Relaxed surfaces of MgO (P63/mmc)

Miller indices refer to the conventional cell with roughly a = 3.5 Å, c = 4.2 Å. A slab's termination, or an adsorbate's site, needn't be the most stable one. Unless it was free, the lattice is the bulk crystal's, which may come from another functional.

A (0001) slab (4 Mg and 4 O atoms), relaxed in RPBE:
8
Lattice="3.556 0 0 -1.778 3.0796 0 0 0 20.7502" pbc="T T F"
O 0 2.053 7.127
Mg 1.778 1.027 7.192
O 1.778 1.027 9.309
Mg 0 2.053 9.297
O 0 2.053 11.441
Mg 1.778 1.027 11.454
O 1.778 1.027 13.623
Mg 0 2.053 13.558

A (0001) slab with H added as an adsorbate (1 H, 12 Mg and 12 O atoms, net moment 0.8 μB), relaxed in RPBE with the first 12 atoms held:
25
Lattice="0 6.1592 0 -5.334 3.0796 0 0 0 20.7502" pbc="T T F"
Mg -1.778 1.027 5.942
O -3.556 2.053 5.877
O 0 2.053 5.877
Mg -3.556 4.106 5.942
Mg 0 4.106 5.942
O -1.778 5.133 5.877
Mg -3.556 2.053 8.047
Mg 0 2.053 8.047
Mg -1.778 5.133 8.047
O -1.778 1.027 8.059
O -3.556 4.106 8.059
O 0 4.106 8.059
Mg -3.556 4.106 10.1
Mg -1.778 1.027 10.218
O -3.556 2.098 10.245
Mg 0 4.106 10.218
O -5.295 5.11 10.245
O -1.817 5.11 10.245
O -1.778 1.026 12.351
Mg -0.105 2.114 12.387
O 0 4.106 12.351
Mg -1.673 5.193 12.387
Mg -3.556 8.091 12.387
O -3.555 4.107 12.716
H -3.556 4.106 13.71

A (0001) slab with H added as an adsorbate (1 H, 12 Mg and 12 O atoms, net moment 1 μB), relaxed in RPBE with the first 12 atoms held:
25
Lattice="0 6.1592 0 -5.334 3.0796 0 0 0 20.7502" pbc="T T F"
Mg -1.778 1.027 5.942
O -3.556 2.053 5.877
O 0 2.053 5.877
Mg -3.556 4.106 5.942
Mg 0 4.106 5.942
O -1.778 5.133 5.877
Mg -3.556 2.053 8.047
Mg 0 2.053 8.047
Mg -1.778 5.133 8.047
O -1.778 1.027 8.059
O -3.556 4.106 8.059
O 0 4.106 8.059
Mg -1.773 1.028 10.209
O 0 2.062 10.204
Mg -3.561 4.108 10.209
Mg 0 4.102 10.183
O -1.772 5.128 10.193
O -3.562 8.208 10.193
Mg -3.522 2.073 12.318
Mg -1.811 5.152 12.319
Mg 0 2.023 12.37
O -3.548 4.101 12.351
O 0 4.155 12.37
O -1.787 7.18 12.351
H -0.011 3.396 13.952
